Relaxed structures from a DFT study of a vacancy of Si in SiO2 (P3221)

They can include metastable forms and reference structures, such as a clean host or a free molecule. Learned potentials proposed many of the starting structures, and made any amorphous part.

A periodic cell (O96Si47, charge -1, net moment 1 μB), relaxed in HSE06:
143
Lattice="-12.2981 4.2602 0 -2.4596 -12.7805 0 7.3788 4.2602 10.8321" pbc="T T T"
Si -3.377 -6.664 0.042
Si -10.932 -1.924 0.022
O -11.974 2.457 0.466
O -4.522 -10.436 0.632
O -6.833 -6.156 0.586
O -9.461 -1.7 0.645
O -7.109 2.593 0.572
O -2.071 -6.006 0.711
O -4.552 -1.687 0.662
O -9.525 1.723 1.049
O -4.624 1.836 1.054
O -4.452 -6.959 1.208
O -9.342 -6.609 1.21
O -6.997 -2.457 1.175
O -11.899 -2.426 1.223
O -2.101 -2.367 1.23
Si -10.843 -5.95 1.298
O -2.15 -11.275 1.578
O -11.894 -7.156 1.623
Si -6.076 2.086 1.708
Si -10.938 2.176 1.669
Si -5.908 -6.623 1.81
Si -8.452 -2.182 1.797
Si -3.584 -2.219 1.834
Si -3.641 -10.801 1.936
Si -1.045 -6.441 1.877
O -4.064 -3.648 2.403
O -6.567 0.698 2.366
Si 1.556 0.901 2.43
O -6.475 -7.946 2.53
O -8.908 -3.538 2.516
O -10.782 3.544 2.5
O -1.597 -7.762 2.621
O 0.845 -3.284 2.603
O -1.87 0.717 2.65
O -10.954 -5.107 2.697
O -3.555 -9.523 2.92
O -5.863 -5.447 2.915
O -0.963 -5.224 2.922
O -8.43 -1.027 2.92
O -5.989 3.176 2.886
O -3.634 -1.165 3.046
Si -10.005 -4.137 3.532
Si -7.525 -8.511 3.615
Si -5.008 -4.255 3.566
Si -0.115 -4.063 3.629
Si -7.468 0.084 3.553
Si -2.622 -8.441 3.673
Si -2.8 0.015 3.744
O 1.406 1.351 3.977
O -5.973 -3.104 4.147
O -8.466 -7.345 4.187
O -10.897 -2.956 4.178
O -8.367 1.234 4.234
O -3.587 -7.325 4.32
O -1.183 -3.039 4.253
O -3.815 1.104 4.333
O -9.23 -4.897 4.73
O -6.561 -0.597 4.699
O -4.131 -4.823 4.794
O 0.803 -4.722 4.783
O -1.779 -9.12 4.868
O -1.875 -0.593 4.911
O -4.266 3.61 4.856
O -8.696 3.76 4.964
Si -6.084 -2.004 5.325
Si 1.189 2.194 5.339
Si -8.655 -6.261 5.357
Si 1.286 -6.142 5.37
Si -3.693 -6.213 5.483
Si -1.298 -1.986 5.469
Si -8.48 2.209 5.503
Si -3.727 2.228 5.492
O -4.67 -1.752 6.037
O -2.235 2.393 6.033
O -7.229 -5.991 6.058
O -9.578 -1.686 6.07
O 0.173 -1.736 6.051
O 2.597 2.341 6.106
O -2.267 -5.99 6.189
O -7.145 -2.551 6.414
O 2.617 -2.543 6.438
O 0.148 1.546 6.393
O -7.136 2.267 6.358
O 0.244 -6.689 6.466
O -7.194 5.95 6.485
O -4.77 -6.683 6.588
O -2.261 -2.602 6.596
O -4.635 1.727 6.71
Si -8.564 -2.335 7.138
Si -6.236 -6.479 7.229
Si -1.16 -6.526 7.23
Si 1.205 -2.271 7.152
Si -3.692 -2.218 7.242
Si -1.249 1.828 7.213
Si 3.678 1.893 7.204
Si -6.036 1.831 7.454
O -9.14 -3.726 7.708
O -1.582 -7.951 7.827
O 0.726 -3.664 7.795
O -4.303 -3.563 7.89
O 3.317 0.506 7.939
O -4.277 4.918 7.895
O -1.78 0.574 8.007
O -6.401 0.402 8.093
O -1.048 3.103 8.214
O 1.332 -1.164 8.305
O -3.556 -1.099 8.339
O 3.778 3.054 8.328
O 3.889 -5.559 8.367
O -6.196 -5.342 8.373
O -1.02 -5.481 8.45
O -5.969 2.982 8.574
Si 2.279 -8.584 8.927
Si -0.087 4.155 8.93
Si -0.08 -4.31 9.031
Si -5.263 -4.187 9.004
Si 2.449 -0.283 9.047
Si -7.203 -0.552 9.118
Si -5.105 4.231 9.106
Si -2.725 -0.133 9.358
O -6.446 -3.09 9.492
O 1.403 -7.424 9.616
O -3.467 1.314 9.642
O -0.944 5.338 9.64
O -6.11 -1.702 9.67
O -6.146 5.299 9.72
O -1.001 -3.228 9.762
O 3.407 -1.323 9.836
O 1.708 0.794 9.981
O 0.867 3.375 9.976
O -4.299 -4.919 10.092
O 0.999 -4.897 10.087
O -1.307 -0.639 10.062
O 5.697 3.586 10.067
O 4.451 -3.828 10.228
O -4.102 3.749 10.274
Si -1.16 6.524 10.721
Si 1.4 -6.299 10.775
Si -0.953 -2.002 10.824
O -3.649 -0.844 10.805
Si 1.424 2.135 10.828
Si 6.199 2.245 10.786

A periodic cell (O96Si47, charge -2), relaxed in HSE06:
143
Lattice="-12.2981 4.2602 0 -2.4596 -12.7805 0 7.3788 4.2602 10.8321" pbc="T T T"
Si -5.978 -10.488 0.062
Si -1.181 -1.988 0.062
Si -8.437 2.112 0.055
O -4.49 -10.302 0.631
O -10.171 -6.77 0.582
O -2.38 -6.085 0.624
O -4.631 -1.835 0.665
O -9.659 -1.68 0.711
O -6.986 2.359 0.71
O -12.006 2.475 0.669
O -4.939 -6.699 0.898
O -7.564 -6.141 0.94
O -12.149 -2.484 1.017
O -7.168 -2.478 1.067
O -9.523 1.893 1.219
Si -11.7 -6.733 1.275
O -2.151 -2.475 1.25
O -4.491 1.814 1.266
O -1.992 -11.222 1.405
Si -1.285 -6.499 1.714
O -13.221 -6.055 1.72
Si -3.496 -10.752 1.828
Si -6.262 -6.54 1.785
Si -8.604 -2.265 1.78
Si -3.627 -2.275 1.84
Si -10.995 2.025 1.845
Si -5.968 1.964 1.886
O -11.61 -8.055 2.262
O -9.138 -3.651 2.366
O -1.699 0.667 2.436
O -6.53 -7.953 2.507
O -11.07 -5.478 2.45
O -4.158 -3.652 2.462
O -11.447 0.608 2.456
O -6.454 0.562 2.515
O -1.776 -7.72 2.611
O -1.149 -5.268 2.759
O -6.042 -5.414 2.925
O -8.415 -1.161 2.945
O -3.535 -9.614 2.975
O -3.559 -1.136 2.976
O -5.952 3.098 3.039
O 1.298 -1.187 3.066
Si -10.186 -4.479 3.309
Si -0.141 -4.312 3.544
Si -9.973 4.237 3.535
Si -5.109 -4.291 3.589
Si -7.476 -0.041 3.612
Si -2.567 -0.023 3.594
Si -7.428 -8.575 3.687
Si -2.645 -8.489 3.701
O -11.066 -3.358 4.119
O -6.05 -3.162 4.244
O -8.404 1.125 4.213
O -1.031 -3.203 4.3
O -3.502 1.048 4.341
O 1.469 1.117 4.283
O -8.253 -7.442 4.448
O -3.628 -7.474 4.508
O -9.232 -5.098 4.495
O 0.749 -5.098 4.63
O -8.949 3.642 4.642
O -4.146 -4.907 4.715
O -1.588 -0.682 4.692
O -1.668 -9.153 4.795
O -6.598 -0.667 4.801
O -3.988 3.564 4.777
Si 1.236 -6.497 5.274
Si -8.453 2.285 5.338
Si -8.522 -6.193 5.423
Si -6.105 -2.061 5.427
Si -1.119 -2.042 5.411
Si 1.382 2.264 5.391
Si -3.683 -6.215 5.523
Si -3.531 2.197 5.463
O -9.613 -2.007 5.94
O -4.637 -1.85 6.035
O -6.993 2.533 5.967
O 2.819 2.589 6.038
O -2.21 -5.938 6.117
O 0.323 -1.812 6.073
O -2.059 2.464 6.057
O -7.176 -5.681 6.196
O 0.206 -6.903 6.46
O 2.815 -2.436 6.488
O -7.126 -2.538 6.566
O -2.169 -2.459 6.561
O 0.416 1.74 6.576
O -4.558 1.771 6.621
O -7.049 6.103 6.609
O -4.718 -6.427 6.739
Si -1.161 -6.5 7.207
Si 1.388 -2.26 7.198
Si -8.588 -2.224 7.183
Si -3.612 -2.182 7.233
Si -1.042 1.966 7.2
Si -6.048 2.053 7.198
Si 3.789 2.084 7.22
Si -6.152 -6.08 7.416
O -1.575 0.592 7.808
O 3.236 0.702 7.824
O -1.79 -7.804 7.904
O 0.926 -3.64 7.881
O -6.636 0.742 7.854
O 3.261 -7.831 7.959
O -4.185 5.29 8.034
O -4.076 -3.458 8.055
O 3.745 -5.229 8.155
O -5.937 3.295 8.23
O -0.907 -5.403 8.348
O 1.42 -1.109 8.322
O -3.568 -0.951 8.257
O -0.991 3.045 8.389
O 3.842 3.182 8.4
O -6.023 -4.957 8.595
Si -0.028 -4.244 9.032
Si 2.319 0.047 8.973
Si -7.592 0.068 9.039
Si -2.574 0.078 8.964
Si -5.094 4.404 9.02
Si 2.319 -8.476 9.083
Si -0.107 4.195 9.07
Si -4.799 -4.097 9.36
O 3.636 -2.967 9.421
O -0.992 -3.103 9.61
O 1.332 1.128 9.633
O -3.449 1.26 9.604
O 1.369 -7.359 9.741
O -6.126 5.394 9.759
O -3.77 -5.221 9.878
O -1.107 5.063 9.954
O -1.646 -0.594 10.086
O 0.978 3.623 10.109
O -4.162 3.708 10.136
O 0.846 -4.859 10.244
O 3.241 -0.512 10.157
O 5.68 3.649 10.249
O -6.847 -0.459 10.265
O -5.019 -3.115 10.592
Si 3.601 -2.001 10.689
Si -1.434 -2.047 10.76
Si 1.31 2.224 10.81
Si -3.68 2.318 10.793

A periodic cell (O96Si47, charge -3, net moment 1 μB), relaxed in HSE06:
143
Lattice="-12.2981 4.2602 0 -2.4596 -12.7805 0 7.3788 4.2602 10.8321" pbc="T T T"
Si -10.919 -1.938 0.01
Si -3.491 -6.396 0.055
O -11.991 2.393 0.481
O -7.077 2.491 0.534
O -4.519 -10.442 0.598
O -6.853 -6.191 0.61
O -4.551 -1.765 0.625
O -2.048 -6.053 0.683
O -9.471 -1.646 0.666
O -9.516 1.699 1.008
O -4.601 1.758 1.049
O -9.351 -6.681 1.199
O -2.117 -2.47 1.204
O -11.878 -2.432 1.219
O -7.009 -2.37 1.194
O -4.443 -6.81 1.296
Si -10.852 -6.01 1.297
O -2.175 -11.421 1.572
O -11.899 -7.193 1.664
Si -6.058 2.026 1.695
Si -10.921 2.128 1.659
Si -3.591 -2.277 1.816
Si -8.465 -2.116 1.829
Si -3.62 -10.833 1.883
Si -5.933 -6.594 1.859
Si -1.032 -6.469 1.86
O -4.105 -3.679 2.423
O -6.544 0.667 2.405
Si 1.546 0.828 2.439
O -8.897 -3.505 2.502
O -10.791 3.476 2.504
O -6.426 -7.951 2.564
O -1.537 -7.793 2.622
O 0.885 -3.367 2.568
O -1.948 0.757 2.627
O -10.907 -5.132 2.68
O -3.506 -9.537 2.847
O -5.945 3.164 2.823
O -0.958 -5.249 2.912
O -5.976 -5.406 2.955
O -3.598 -1.208 3.017
O -8.449 -0.988 2.973
Si -9.956 -4.171 3.518
Si -7.49 -8.567 3.615
Si -2.596 -8.471 3.638
Si -5.062 -4.248 3.597
Si -0.063 -4.117 3.621
Si -7.496 0.15 3.617
Si -2.773 -0.03 3.739
O 1.319 1.357 3.946
O -8.417 -7.405 4.207
O -3.56 -7.325 4.238
O -5.982 -3.069 4.179
O -10.858 -3.025 4.205
O -8.367 1.329 4.219
O -1.083 -3.075 4.286
O -3.799 0.985 4.429
O -9.139 -4.94 4.676
O -6.574 -0.569 4.739
O -4.173 -4.86 4.794
O 0.856 -4.795 4.759
O -1.765 -0.632 4.839
O -4.218 3.516 4.82
O -1.82 -9.146 4.878
O -8.926 3.876 5.025
Si 1.188 2.163 5.326
Si -8.603 -6.299 5.353
Si -3.688 -6.257 5.439
Si 1.331 -6.199 5.386
Si -6.077 -1.965 5.366
Si -8.528 2.453 5.438
Si -1.208 -1.998 5.487
Si -3.714 2.16 5.538
O -4.637 -1.76 6.039
O -7.175 -6.027 6.051
O -2.257 -6.011 6.132
O -9.558 -1.745 6.114
O 0.234 -1.739 6.125
O -2.217 2.356 6.074
O 2.606 2.388 6.054
O -7.081 2.324 6.217
O 0.246 -6.731 6.449
O 0.176 1.516 6.414
O -4.741 -6.822 6.514
O 2.729 -2.569 6.488
O -7.118 -2.52 6.458
O -7.155 5.986 6.493
O -2.224 -2.588 6.575
O -4.628 1.728 6.77
Si 3.683 1.901 7.139
Si -6.177 -6.553 7.212
Si -1.163 -6.54 7.191
Si -8.515 -2.311 7.219
Si -3.675 -2.295 7.239
Si 1.328 -2.286 7.177
Si -1.222 1.769 7.239
Si -6.111 1.851 7.376
O -1.615 -7.956 7.791
O -9.061 -3.729 7.761
O -4.223 -3.694 7.802
O 0.782 -3.678 7.804
O -4.272 4.835 7.832
O -6.512 0.437 8.021
O -1.782 0.505 7.995
O 3.279 0.578 7.95
O -0.984 3.018 8.276
O 3.787 3.085 8.257
O -6.052 -5.478 8.373
O -1.008 -5.482 8.395
O 3.85 -5.51 8.412
O -3.558 -1.188 8.362
O 1.434 -1.228 8.397
O -6.039 2.977 8.544
Si 2.3 -8.603 8.918
Si -0.1 4.177 8.927
Si -0.06 -4.328 9.005
Si -5.24 -4.184 8.999
Si -5.121 4.189 9.049
Si 2.368 -0.117 9.072
Si -7.409 -0.272 9.176
Si -2.739 -0.208 9.376
O -6.28 -3.119 9.479
O 1.404 -7.446 9.593
O -1.01 5.346 9.566
O -0.991 -3.257 9.741
O -3.412 1.27 9.666
O -6.124 5.29 9.67
O 3.981 -3.342 9.842
O 1.452 1.001 9.789
O -4.203 -4.907 10.076
O 0.961 -4.939 10.1
O -1.302 -0.685 10.066
O 5.644 3.537 10.102
O 0.87 3.566 10.071
O 3.319 -0.804 10.181
O -4.118 3.7 10.22
O -6.574 -0.954 10.368
Si -1.153 6.518 10.684
Si 1.402 -6.337 10.762
Si -0.962 -2.052 10.822
O -3.633 -0.899 10.806
Si 1.369 2.235 10.816
Si 6.197 2.195 10.776

A periodic cell (O96Si47, charge -3, net moment 1 μB), relaxed in HSE06:
143
Lattice="-12.2981 4.2602 0 -2.4596 -12.7805 0 7.3788 4.2602 10.8321" pbc="T T T"
Si -6.002 -2.015 0.003
Si -10.983 -1.922 0.022
O -11.976 2.421 0.449
O -4.519 -10.441 0.621
O -6.888 -6.112 0.617
O -7.049 2.443 0.567
O -2.174 -5.876 0.712
O -4.55 -1.757 0.656
O -9.526 -1.663 0.678
O -4.502 -7.009 1.131
O -9.524 1.738 1.067
O -4.573 1.779 1.119
O -9.376 -6.617 1.208
O -11.974 -2.392 1.2
O -2.099 -2.411 1.234
O -7.032 -2.332 1.2
Si -10.871 -5.956 1.316
O -2.123 -11.279 1.511
O -11.884 -7.172 1.684
Si -10.952 2.169 1.676
Si -5.898 -6.611 1.782
Si -1.145 -6.391 1.817
Si -3.578 -2.23 1.847
Si -8.492 -2.1 1.828
Si -6.035 2.018 1.753
Si -3.596 -10.777 1.899
O -6.522 0.654 2.444
Si 1.538 0.893 2.442
O -6.483 -7.921 2.531
O -4.074 -3.591 2.53
O -8.896 -3.488 2.525
O -10.86 3.545 2.479
O -1.586 -7.713 2.642
O 0.843 -3.307 2.59
O -10.935 -5.072 2.695
O -1.81 0.749 2.655
O -3.52 -9.516 2.9
O -5.856 -5.432 2.903
O -0.986 -5.202 2.917
O -5.97 3.172 2.865
O -3.588 -1.11 3.002
O -8.491 -0.953 2.955
Si -9.968 -4.13 3.542
Si -7.516 -8.519 3.61
Si -5.06 -4.243 3.621
Si -0.104 -4.081 3.635
Si -7.525 0.157 3.623
Si -2.606 -8.425 3.656
Si -2.735 0.032 3.74
O 1.284 1.416 3.94
O -8.454 -7.364 4.198
O -6.057 -3.127 4.238
O -10.825 -2.964 4.247
O -8.376 1.354 4.207
O -3.595 -7.31 4.282
O -1.112 -3.032 4.314
O -3.745 1.101 4.373
O -9.169 -4.911 4.704
O -6.632 -0.592 4.748
O 0.826 -4.749 4.775
O -4.241 3.6 4.84
O -1.81 -9.098 4.895
O -4.197 -4.835 4.852
O -1.811 -0.596 4.896
O -8.976 3.917 4.926
Si 1.153 2.192 5.341
Si -8.647 -6.282 5.362
Si 1.321 -6.135 5.418
Si -6.131 -1.976 5.385
Si -8.58 2.511 5.394
Si -3.7 -6.235 5.469
Si -1.225 -1.962 5.519
Si -3.743 2.228 5.534
O -4.669 -1.755 6.016
O -7.211 -6.013 6.067
O -2.281 2.443 6.148
O 2.55 2.359 6.122
O -2.275 -5.982 6.17
O 0.196 -1.701 6.177
O -9.583 -1.642 6.185
O -7.14 2.432 6.196
O 2.665 -2.511 6.417
O 0.096 1.525 6.369
O 0.238 -6.695 6.472
O -7.192 5.995 6.501
O -4.751 -6.783 6.565
O -2.252 -2.564 6.604
O -7.136 -2.45 6.556
O -4.71 1.72 6.699
Si -6.213 -6.562 7.205
Si -1.169 -6.508 7.22
Si -3.701 -2.237 7.219
Si 1.326 -2.222 7.221
Si -1.263 1.781 7.249
Si 3.659 1.893 7.191
Si -8.549 -2.207 7.293
Si -6.175 1.911 7.337
O -1.633 -7.92 7.821
O -9.069 -3.638 7.828
O -4.281 -3.642 7.792
O 0.782 -3.628 7.841
O -4.291 4.846 7.844
O -6.629 0.509 7.996
O -1.86 0.514 7.979
O 3.324 0.581 8.04
O -0.944 2.983 8.315
O 3.789 3.123 8.262
O -6.092 -5.468 8.385
O -1.013 -5.442 8.416
O -3.646 -1.165 8.375
O 1.395 -1.122 8.392
O 3.845 -5.462 8.544
O -6.048 3.006 8.527
Si 2.278 -8.567 8.947
Si -5.109 -4.336 8.973
Si -0.06 -4.287 9.032
Si -0.076 4.155 8.955
Si 4.484 -4.061 9.074
O 3.454 -2.801 9.144
Si -5.151 4.209 9.065
Si 2.394 -0.125 9.173
Si -2.799 -0.173 9.37
O 1.37 -7.434 9.642
O -5.999 -3.115 9.628
O -1.034 5.272 9.629
O -3.472 1.298 9.662
O -6.141 5.328 9.669
O -1.009 -3.231 9.771
O 1.439 1.048 9.785
O -4.11 -4.996 10.046
O 0.944 -4.925 10.131
O -1.373 -0.657 10.061
O 0.913 3.6 10.1
O 5.663 3.577 10.106
O -4.137 3.736 10.226
O 3.241 -0.752 10.371
O 4.841 -3.884 10.629
Si 3.905 -2.308 10.737
Si -1.115 6.434 10.744
Si 1.396 -6.313 10.802
Si -0.981 -2.003 10.83
O -3.72 -0.875 10.811
Si 6.188 2.221 10.785

A periodic cell (O96Si47, charge -4), relaxed in HSE06:
143
Lattice="-12.2981 4.2602 0 -2.4596 -12.7805 0 7.3788 4.2602 10.8321" pbc="T T T"
Si -8.383 -6.294 0.018
Si -3.566 -6.302 0.008
O -2.202 -8.918 0.076
O -12.017 2.429 0.516
O -7.079 2.466 0.516
O -4.566 -10.443 0.559
O -6.898 -6.204 0.638
O -4.568 -1.758 0.588
O -2.125 -5.965 0.667
O -9.489 -1.636 0.67
O -9.526 1.706 0.974
O -11.923 -2.389 1.144
O -4.618 1.751 1.07
O -9.394 -6.605 1.237
O -2.142 -2.491 1.162
O -7.018 -2.317 1.198
O -4.478 -6.818 1.255
Si -10.891 -5.924 1.309
O -2.185 -11.441 1.534
O -11.911 -7.12 1.678
Si -6.076 2.029 1.697
Si -10.909 2.156 1.653
Si -3.589 -10.739 1.803
Si -1.074 -6.419 1.795
Si -3.602 -2.244 1.786
Si -8.478 -2.086 1.834
Si -5.941 -6.592 1.865
O -6.566 0.683 2.42
Si 1.533 0.858 2.413
O -4.141 -3.6 2.462
O -8.883 -3.482 2.509
O -10.732 3.505 2.49
O -6.418 -7.938 2.612
O -11.367 0.931 2.588
O -1.937 0.894 2.638
O -1.481 -7.696 2.674
O -10.94 -5.037 2.692
O -3.471 -9.472 2.796
O -0.942 -5.176 2.835
O -5.967 3.192 2.8
O -5.975 -5.382 2.944
O -3.568 -1.122 2.934
O -8.477 -0.959 2.98
Si -9.943 -4.129 3.539
Si -7.51 -8.567 3.628
Si -2.57 -8.422 3.6
Si -5.089 -4.218 3.614
Si -0.053 -4.088 3.604
Si -7.514 0.167 3.633
Si -2.756 0.045 3.695
O 1.314 1.359 3.935
O -8.437 -7.402 4.209
O -3.558 -7.295 4.2
O -6.033 -3.08 4.244
O -8.371 1.351 4.243
O -10.767 -2.965 4.279
O -1.06 -3.03 4.268
O -3.821 0.986 4.438
O -9.128 -4.939 4.666
O -6.581 -0.561 4.733
O -1.819 -9.125 4.849
O -4.179 -4.841 4.788
O 0.833 -4.773 4.765
O -1.763 -0.595 4.791
O -4.297 3.489 4.855
O -8.803 3.875 5.171
Si 1.17 2.182 5.303
Si -8.601 -6.292 5.354
Si -3.684 -6.243 5.409
Si 1.357 -6.133 5.448
Si -6.111 -1.943 5.409
Si -1.225 -1.955 5.465
Si -8.526 2.407 5.527
Si -3.773 2.135 5.574
O -7.165 -6.025 6.038
O 2.585 2.378 6.049
O -2.254 -5.997 6.103
O -4.664 -1.739 6.063
O -2.276 2.369 6.106
O 0.184 -1.667 6.162
O -9.584 -1.611 6.248
O 0.14 1.539 6.375
O -7.156 2.101 6.375
O -4.732 -6.851 6.463
O 0.244 -6.697 6.471
O -2.254 -2.569 6.522
O 2.621 -2.595 6.455
O -7.162 -2.421 6.515
O -7.154 6.01 6.499
O -4.67 1.663 6.803
Si 3.678 1.917 7.134
Si -6.157 -6.581 7.18
Si -1.179 -6.519 7.184
Si -3.691 -2.317 7.237
Si 1.274 -2.245 7.207
Si -1.244 1.771 7.23
Si -8.513 -2.174 7.352
Si -6.117 1.757 7.521
O -4.203 -3.75 7.738
O -1.634 -7.943 7.765
O -9.066 -3.624 7.821
O 0.688 -3.616 7.843
O -4.266 4.798 7.763
O -1.784 0.489 7.973
O 3.282 0.628 8.002
O 3.789 3.138 8.212
O -6.401 0.412 8.335
O -0.973 3.004 8.277
O -5.997 -5.558 8.37
O -1.064 -5.463 8.394
O -3.531 -1.235 8.383
O 1.438 -1.178 8.411
O 3.865 -5.41 8.562
O -6.033 3.007 8.558
Si 2.28 -8.561 8.921
Si -0.111 4.19 8.908
Si -0.134 -4.307 9.03
Si -5.228 -4.21 8.968
Si -5.099 4.213 9.019
Si 2.328 -0.042 9.106
Si -2.749 -0.198 9.367
Si 4.771 -4.347 9.454
O -6.19 -3.134 9.462
O 3.782 -2.979 9.544
O -1.04 5.346 9.533
O 1.329 -7.445 9.595
O -3.386 1.304 9.625
O -6.073 5.346 9.627
O 1.354 1.096 9.722
O -1.071 -3.26 9.794
O -4.15 -4.906 10.04
O 0.887 -4.936 10.111
O -1.315 -0.672 10.071
O 0.854 3.638 10.084
O 5.604 3.558 10.109
O -4.076 3.745 10.181
O 3.2 -0.615 10.334
Si -1.153 6.517 10.654
Si 1.355 -6.333 10.759
O -3.659 -0.824 10.811
Si 6.191 2.22 10.762
Si -3.545 2.348 10.807
Si 1.339 2.285 10.801
